Relaxed surfaces of NaLiSnCdS4 (P2/c)

Miller indices refer to the conventional cell with roughly a = 13.1 Å, b = 7.5 Å, c = 6.5 Å, beta = 109.0°. A slab's termination, or an adsorbate's site, needn't be the most stable one. Unless it was free, the lattice is the bulk crystal's, which may come from another functional.

A (20-1) slab (8 Cd, 8 Li, 8 Na, 32 S and 8 Sn atoms), relaxed in r2SCAN+rVV10 with the first 32 atoms held:
64
Lattice="7.5076 0 0 0 15.0672 0 0 0 23.163" pbc="T T F"
S 0.872 6.615 10.063
S 4.805 10.234 10.097
S 4.782 6.642 10.18
Cd 2.851 8.444 10.154
Sn 6.543 8.42 10.172
S 0.823 13.902 10.224
Sn 6.543 0.663 10.337
S 4.782 2.441 10.33
Na 2.867 4.542 10.255
Na 6.537 4.542 10.255
S 0.823 10.249 10.286
Li 2.886 12.075 10.255
Li 6.503 12.075 10.255
Cd 2.851 0.639 10.356
S 0.872 2.469 10.447
S 4.805 13.917 10.413
S 6.636 8.431 12.716
S 2.703 12.051 12.75
S 2.725 8.459 12.833
Sn 0.965 10.237 12.825
Cd 4.657 10.261 12.807
S 6.684 0.652 12.877
Na 0.97 6.358 12.908
Na 4.64 6.358 12.908
S 6.684 12.065 12.939
Li 1.005 13.892 12.908
Li 4.621 13.892 12.908
Sn 0.965 2.48 12.991
Cd 4.657 2.456 13.009
S 2.725 4.258 12.983
S 2.703 0.666 13.066
S 6.636 4.286 13.1
S 6.689 4.988 6.972
S 6.733 12.306 7.064
Na 0.951 2.727 7.308
S 2.645 8.272 7.275
S 2.728 0.495 7.436
S 2.786 4.74 7.43
Na 4.692 2.722 7.468
Cd 4.682 6.557 7.53
Li 1.004 10.271 7.488
Sn 1.002 6.479 7.589
S 6.635 8.486 7.621
Li 4.983 10.466 7.667
S 2.763 12.047 7.701
Cd 4.708 13.824 7.714
S 6.636 0.679 7.769
Sn 1.006 13.822 7.758
S 0.871 10.221 15.394
Cd 2.8 12.143 15.449
Sn 6.501 12.145 15.405
Li 2.525 0.435 15.496
S 0.873 2.414 15.542
S 4.744 13.92 15.462
Cd 2.825 4.343 15.633
Sn 6.505 4.422 15.574
Li 6.504 0.629 15.675
S 4.721 6.16 15.733
Na 2.816 8.178 15.695
S 4.78 10.406 15.727
S 4.862 2.628 15.888
Na 6.557 8.173 15.855
S 0.774 13.661 16.099
S 0.819 5.912 16.191

A (221) slab (16 Cd, 16 Li, 16 Na, 64 S and 16 Sn atoms), relaxed in r2SCAN+rVV10 with the first 64 atoms held:
128
Lattice="14.8926 0 0 -0.0288 15.1601 0 0 0 23.227" pbc="T T F"
S 5.451 14.921 10.107
S 9.259 15.001 10.068
Na 14.836 1.881 10.247
S 12.882 7.605 10.243
S 1.855 7.729 10.231
Li 7.365 9.47 10.234
Li 11.091 9.468 10.237
S 5.387 11.254 10.178
S 1.804 11.38 10.162
Sn 3.68 13.097 10.226
Cd 7.406 13.068 10.215
Cd 11.094 13.103 10.165
Sn 14.823 13.123 10.188
S 1.795 14.856 10.201
S 13.073 14.912 10.196
Na 7.431 1.84 10.307
Na 11.165 1.83 10.321
Na 3.676 1.871 10.262
Sn 7.399 5.774 10.343
Li -0.012 9.403 10.331
Li 3.714 9.4 10.334
S 9.224 11.142 10.337
S 13.09 11.266 10.325
S 9.284 4.015 10.367
S 12.899 3.959 10.372
Sn 11.149 5.748 10.38
Cd 3.673 5.803 10.353
Cd 14.878 5.768 10.403
S 9.275 7.491 10.406
S 5.692 7.617 10.391
S 1.82 3.87 10.5
S 5.628 3.949 10.462
S 3.705 13.145 12.727
S 14.725 9.398 12.836
S 11.143 9.524 12.821
Cd 5.54 11.247 12.824
Sn 9.269 11.268 12.847
S 14.79 13.066 12.765
Na 9.282 0.026 12.906
Na 13.015 0.016 12.92
S 7.328 5.749 12.902
S 11.194 5.873 12.89
Li 1.811 7.615 12.893
Li 5.537 7.613 12.896
Cd 1.852 11.213 12.874
Sn 13.018 11.242 12.884
S 11.134 13 12.86
S 7.519 13.056 12.855
S 7.345 2.104 13.031
S 3.73 2.16 13.026
Sn 1.845 3.918 13.001
Sn 5.595 3.892 13.039
Cd 13.012 3.948 13.012
S 0.138 5.762 13.049
Li 9.327 7.547 12.99
Li 13.052 7.545 12.993
S 3.67 9.287 12.996
S 7.536 9.411 12.984
Na 1.849 15.144 12.965
Na 5.582 15.134 12.979
S 0.074 2.094 13.12
Cd 9.324 3.913 13.062
S 3.721 5.636 13.065
S 11.159 2.015 13.158
S 3.834 1.512 7.137
S 10.997 1.5 7.09
S 3.485 9.376 7.227
S 7.339 13.372 7.236
S 14.873 1.67 7.271
S 11.309 9.341 7.334
S 7.409 1.584 7.394
Na 1.805 3.655 7.402
Na 9.27 3.726 7.442
Na 5.512 3.77 7.396
Na 13 3.612 7.468
S 14.831 5.952 7.456
S 14.848 9.315 7.521
S 7.401 9.511 7.499
S 10.869 13.074 7.456
Cd 1.731 15.074 7.542
S 3.559 5.841 7.595
Li 9.179 11.173 7.596
Li 1.78 11.254 7.622
Li 12.876 11.35 7.575
S 14.782 13.04 7.643
S 3.767 13.141 7.62
Sn 5.527 15.048 7.636
Sn 9.27 15.007 7.631
Cd 12.998 15.08 7.563
S 11.196 5.817 7.736
Cd 5.538 7.742 7.725
Cd 9.203 7.754 7.73
Li 5.5 11.054 7.685
S 7.389 5.765 7.792
Sn 1.856 7.661 7.781
Sn 12.991 7.655 7.785
Sn 3.669 9.354 15.446
Sn 7.427 9.361 15.442
S 13.029 11.251 15.434
Li 0.025 5.961 15.541
Cd -0.013 9.274 15.502
Cd 11.215 9.262 15.497
S 9.222 11.198 15.491
Sn -0.002 1.967 15.591
Sn 11.147 2.009 15.596
S 1.758 3.875 15.607
S 5.636 3.975 15.584
Li 3.745 5.762 15.605
Li 11.239 5.842 15.631
S 1.966 11.174 15.632
Cd 3.794 1.941 15.685
Cd 7.42 1.936 15.664
Li 7.542 5.666 15.652
S 13.017 7.504 15.728
S 5.57 7.701 15.706
S 13.037 0.271 15.833
S 9.549 3.942 15.771
S 5.586 11.063 15.771
Na 0.013 13.245 15.831
Na 11.147 13.289 15.785
Na 3.72 13.36 15.825
Na 7.417 13.403 15.759
S 9.109 7.674 15.893
S 5.573 0.186 15.956
S 13.078 3.643 15.991
S 2.04 7.639 16
S 1.72 0.343 16.09
S 9.449 0.356 16.137

A (011) slab (12 Cd, 12 Li, 12 Na, 48 S and 12 Sn atoms), relaxed in r2SCAN+rVV10:
96
Lattice="9.8853 0 0 2.8292 12.8632 0 0 0 27.9453" pbc="T T F"
Na 2.365 1.017 7.102
S 7.268 11.784 7.098
S 5.796 5.653 7.186
S 10.111 2.993 7.321
S 11.484 9.022 7.415
Li 3.607 7.422 7.485
Cd 7.955 4.308 7.571
Cd 9.358 10.392 7.55
Na 8.777 0.839 8.435
S 3.925 11.782 8.481
S 6.465 2.484 8.611
S 2.53 5.604 8.674
Li 10.263 7.295 8.743
S 7.844 8.622 8.666
Sn 6.062 10.423 8.739
Sn 4.639 4.21 8.789
Li 6.551 6.731 9.388
S 3.1 2.327 9.497
S 4.529 8.554 9.496
Na 5.226 0.348 9.596
Sn 0.975 3.8 9.569
Sn 2.418 10.026 9.566
S 10.333 11.574 9.678
S 8.939 5.42 9.754
Na 1.767 0.16 10.915
S 6.711 11.259 10.949
S 9.596 2.001 10.973
Cd 7.385 3.449 10.976
S 5.315 5.13 10.957
Li 3.15 6.532 11.019
S 11.07 8.204 10.994
Cd 8.802 9.599 10.967
S 1.66 4.646 12.027
S 3.132 10.841 12.022
Li 9.491 6.289 12.111
Na 10.921 12.71 12.107
Cd 3.893 3.197 12.228
Cd 5.328 9.321 12.208
S 5.987 1.614 12.322
S 7.434 7.755 12.38
S 2.387 1.325 13.343
S 3.768 7.465 13.324
Sn 10.281 2.865 13.36
Sn 11.716 9.084 13.367
S 9.589 10.542 13.418
Na 7.415 12.417 13.438
S 8.166 4.332 13.474
Li 6.047 5.984 13.473
S 8.827 1.067 14.527
Li 2.484 5.625 14.472
S 10.251 7.277 14.472
Na 3.945 12.055 14.507
Sn 6.7 2.525 14.578
S 4.763 4.144 14.622
Sn 8.135 8.744 14.585
S 6.144 10.284 14.602
S 1.097 3.854 15.565
S 2.544 9.995 15.623
Cd 3.203 2.289 15.738
Cd 4.638 8.413 15.717
Li 8.925 5.32 15.834
Na 10.325 11.763 15.838
S 5.399 0.768 15.923
S 6.871 6.963 15.918
Li 5.381 5.078 16.927
S 1.82 0.35 16.996
Cd 9.614 2.01 16.978
S 7.346 3.405 16.951
S 3.216 6.479 16.988
Cd 11.032 8.16 16.969
S 8.821 9.608 16.972
Na 6.764 11.449 17.031
S 9.477 6.19 18.191
S 8.084 0.035 18.268
Na 3.305 11.261 18.35
Sn 6.113 1.583 18.379
S 4.002 3.055 18.449
Sn 7.556 7.809 18.376
S 5.431 9.282 18.448
Li 1.98 4.878 18.558
Sn 2.469 1.186 19.207
Li 8.154 4.314 19.203
Sn 3.892 7.399 19.156
S 0.687 2.988 19.279
S 6.001 6.005 19.272
S 2.066 9.125 19.334
Na 9.639 10.77 19.51
S 7.435 12.69 19.464
Cd 9.059 1.217 20.395
Cd 10.461 7.301 20.374
S 6.932 2.587 20.53
Li 4.923 4.187 20.46
S 8.306 8.616 20.624
S 2.735 5.956 20.76
Na 6.166 10.593 20.844
S 4.092 12.688 20.848

A (30-1) slab (12 Cd, 12 Li, 12 Na, 48 S and 12 Sn atoms), relaxed in r2SCAN+rVV10 with the first 36 atoms held:
96
Lattice="7.5076 0 0 0 19.4388 0 0 0 27.1584" pbc="T T F"
Li 1.005 1.404 11.523
Li 4.621 1.404 11.523
Na 2.867 11.123 11.523
Na 6.537 11.123 11.523
S 2.703 19.028 11.873
S 6.684 19.094 12.051
S 4.782 9.123 12.169
S 0.872 9.182 12.273
Sn 0.965 17.304 12.441
Cd 4.657 17.322 12.417
Cd 2.851 7.397 12.685
Sn 6.543 7.415 12.661
S 6.636 15.537 12.829
S 2.725 15.596 12.933
S 0.823 5.625 13.051
S 4.805 5.691 13.229
Li 2.886 3.876 13.579
Li 6.503 3.876 13.579
Na 0.97 13.595 13.579
Na 4.64 13.595 13.579
S 4.805 2.061 13.93
S 0.823 2.127 14.108
S 2.725 11.595 14.225
S 6.636 11.654 14.33
Sn 6.543 0.337 14.498
Cd 2.851 0.355 14.474
Sn 0.965 9.887 14.717
Cd 4.657 9.869 14.741
S 0.872 18.009 14.885
S 4.782 18.067 14.99
S 6.684 8.097 15.107
S 2.703 8.163 15.285
Li 1.005 6.348 15.636
Li 4.621 6.348 15.636
Na 2.867 16.067 15.636
Na 6.537 16.067 15.636
Na 6.488 5.946 7.371
S 2.665 13.865 7.633
Li 1.007 15.555 7.642
S 4.789 3.937 7.801
S 6.649 14.092 7.885
S 0.908 4.223 8.074
S 6.669 10.59 8.315
Cd 4.67 12.272 8.384
S 0.766 0.723 8.472
Sn 0.954 12.277 8.477
Cd 2.801 2.367 8.599
Sn 6.556 2.443 8.656
S 2.75 10.553 8.713
S 4.76 0.72 9.087
Na 0.954 8.696 9.415
Na 4.658 8.733 9.435
Li 6.534 18.502 9.448
Li 3.038 18.493 9.547
S 4.789 16.604 9.806
S 0.847 16.647 9.876
S 2.762 6.696 10.058
S 6.618 6.739 10.103
Cd 2.878 14.857 10.251
Sn 6.502 14.855 10.306
Cd 4.636 4.93 10.444
Sn 1.008 4.981 10.497
S 0.877 13.083 10.826
S 4.769 13.117 10.89
S 6.668 3.217 11.015
S 2.715 3.237 11.146
S 2.707 4.485 16.01
S 6.655 4.566 16.142
S 4.784 14.046 16.263
S 0.897 14.13 16.344
Sn 0.962 2.767 16.659
Cd 4.654 2.814 16.701
Cd 2.844 12.325 16.896
Sn 6.555 12.329 16.856
S 6.604 1.019 16.982
S 2.75 1.049 17.194
S 0.863 10.532 17.195
S 4.792 10.596 17.461
Li 2.834 8.627 17.655
Li 6.584 8.698 17.726
Na 4.733 18.456 17.745
Na 0.887 18.505 17.773
S 4.765 7.064 18.085
S 2.747 16.675 18.445
Sn 6.52 5.332 18.493
Cd 2.787 5.361 18.55
S 0.778 7.013 18.697
Sn 1.002 14.913 18.691
Cd 4.7 14.936 18.76
S 6.696 16.569 18.876
S 0.81 3.505 19.074
S 4.757 3.816 19.337
S 6.709 13.056 19.269
Li 4.637 11.831 19.535
S 2.752 13.34 19.522
Na 2.889 1.967 19.809

A (100) slab (4 Cd, 4 Li, 4 Na, 16 S and 4 Sn atoms), relaxed in r2SCAN+rVV10:
32
Lattice="6.4309 0 0 0 7.5076 0 0 0 27.2519" pbc="T T F"
Li 3.73 6.601 7.759
Li 0.674 4.594 7.879
S 4.929 4.825 8.703
S 4.802 0.88 8.839
S 1.706 2.717 8.768
S 1.583 6.653 8.767
Sn 2.724 1.006 10.286
Cd 5.943 2.849 10.272
Cd 2.685 4.631 10.298
Sn 5.892 6.563 10.28
S 0.619 0.855 11.735
S 3.792 6.637 11.738
S 3.731 2.737 11.819
S 0.456 4.804 11.799
Na 4.827 0.959 13.623
Na 1.612 2.859 13.611
Na 4.819 4.649 13.641
Na 1.604 6.549 13.628
S 2.7 4.771 15.433
S 2.639 0.87 15.514
S 5.975 2.704 15.453
S 5.812 6.652 15.517
Sn 0.538 0.945 16.972
Cd 3.746 2.876 16.954
Cd 0.488 4.659 16.979
Sn 3.707 6.502 16.966
S 1.629 6.628 18.413
S 4.848 0.855 18.484
S 1.502 2.683 18.549
S 4.725 4.79 18.484
Li 5.756 2.913 19.372
Li 2.7 0.907 19.493

A (100) slab (4 Cd, 4 Li, 4 Na, 16 S and 4 Sn atoms), relaxed in r2SCAN+rVV10 with the first 12 atoms held:
32
Lattice="6.4309 0 0 0 7.5076 0 0 0 27.2519" pbc="T T F"
S 0.595 0.872 11.807
S 3.81 6.636 11.807
S 3.699 2.725 11.85
S 0.483 4.782 11.85
Na 4.823 0.97 13.626
Na 1.608 2.867 13.626
Na 4.823 4.64 13.626
Na 1.608 6.537 13.626
S 2.621 0.872 15.445
S 5.948 2.725 15.402
S 2.732 4.782 15.402
S 5.836 6.636 15.445
Li 0.497 1.075 7.832
Li 3.713 6.432 7.832
S 4.806 0.802 8.834
S 1.727 2.737 8.816
S 4.943 4.77 8.816
S 1.591 6.705 8.834
Sn 2.676 1.005 10.345
Cd 5.94 2.863 10.317
Cd 2.724 4.645 10.317
Sn 5.891 6.502 10.345
Sn 0.511 0.953 16.917
Cd 3.743 2.843 16.915
Cd 0.527 4.664 16.915
Sn 3.727 6.555 16.917
S 4.884 0.849 18.364
S 1.668 6.658 18.364
S 1.498 2.715 18.509
S 4.714 4.793 18.509
Li 5.743 2.84 19.341
Li 2.528 4.667 19.341

A (20-1) slab (12 Cd, 12 Li, 12 Na, 48 S and 12 Sn atoms), relaxed in r2SCAN+rVV10 with the first 32 atoms held:
96
Lattice="7.5076 0 0 0 15.0672 0 0 0 28.4691" pbc="T T F"
S 6.636 8.431 12.716
S 2.703 12.051 12.75
S 2.725 8.459 12.833
Sn 0.965 10.237 12.825
Cd 4.657 10.261 12.807
S 6.684 0.652 12.877
Na 0.97 6.358 12.908
Na 4.64 6.358 12.908
S 6.684 12.065 12.939
Li 1.005 13.892 12.908
Li 4.621 13.892 12.908
Sn 0.965 2.48 12.991
Cd 4.657 2.456 13.009
S 2.725 4.258 12.983
S 2.703 0.666 13.066
S 6.636 4.286 13.1
S 0.872 10.248 15.369
S 4.805 13.867 15.403
S 0.823 2.468 15.53
S 4.782 10.276 15.486
Cd 2.851 12.077 15.46
Sn 6.543 12.053 15.479
Li 2.886 0.642 15.561
Li 6.503 0.642 15.561
Sn 6.543 4.297 15.644
S 4.782 6.075 15.636
Na 2.867 8.175 15.561
Na 6.537 8.175 15.561
S 0.823 13.882 15.592
S 4.805 2.483 15.719
Cd 2.851 4.273 15.662
S 0.872 6.102 15.753
S 6.683 4.949 6.985
S 2.626 8.255 7.25
S 6.727 12.247 7.173
Na 0.956 2.699 7.265
S 2.728 0.474 7.358
Na 4.678 2.684 7.379
S 2.777 4.727 7.356
Cd 4.667 6.525 7.524
Li 0.98 10.257 7.5
Sn 0.992 6.452 7.606
S 6.615 8.444 7.583
Li 4.892 10.427 7.64
S 2.76 12.029 7.632
S 6.648 0.646 7.699
Cd 4.696 13.809 7.695
Sn 1.01 13.808 7.766
Na 6.534 4.525 10.012
Li 6.529 12.072 9.999
S 0.875 6.57 10.086
Sn 6.523 8.42 10.119
Cd 2.836 8.453 10.052
S 4.782 10.251 10.073
Cd 2.859 0.673 10.235
S 4.761 2.463 10.229
Na 2.864 4.511 10.168
S 4.755 6.627 10.176
S 0.83 10.235 10.232
Li 2.879 12.036 10.176
S 0.865 13.901 10.234
Sn 6.539 0.697 10.265
S 0.884 2.467 10.373
S 4.804 13.932 10.371
S 2.704 0.601 18.098
S 6.623 12.067 18.096
S 6.643 0.632 18.235
S 6.678 4.299 18.237
S 2.747 12.07 18.24
Sn 0.969 13.836 18.204
Cd 4.649 13.86 18.234
Li 4.629 2.497 18.293
S 2.753 7.906 18.293
Na 4.644 10.022 18.301
S 2.725 4.283 18.396
Sn 0.985 6.113 18.35
Cd 4.671 6.08 18.417
S 6.632 7.964 18.384
Li 0.978 2.462 18.47
Na 0.973 10.009 18.458
Sn 6.497 0.725 20.703
Cd 2.812 0.724 20.774
S 4.748 2.504 20.837
Li 2.616 4.107 20.829
S 0.86 13.888 20.771
S 0.893 6.09 20.886
Cd 2.841 8.009 20.945
Sn 6.515 8.081 20.863
Li 6.527 4.277 20.969
S 4.731 9.806 21.113
Na 2.83 11.85 21.09
S 4.779 14.059 21.112
S 4.881 6.279 21.219
Na 6.551 11.834 21.204
S 0.781 2.287 21.296
S 0.825 9.585 21.484
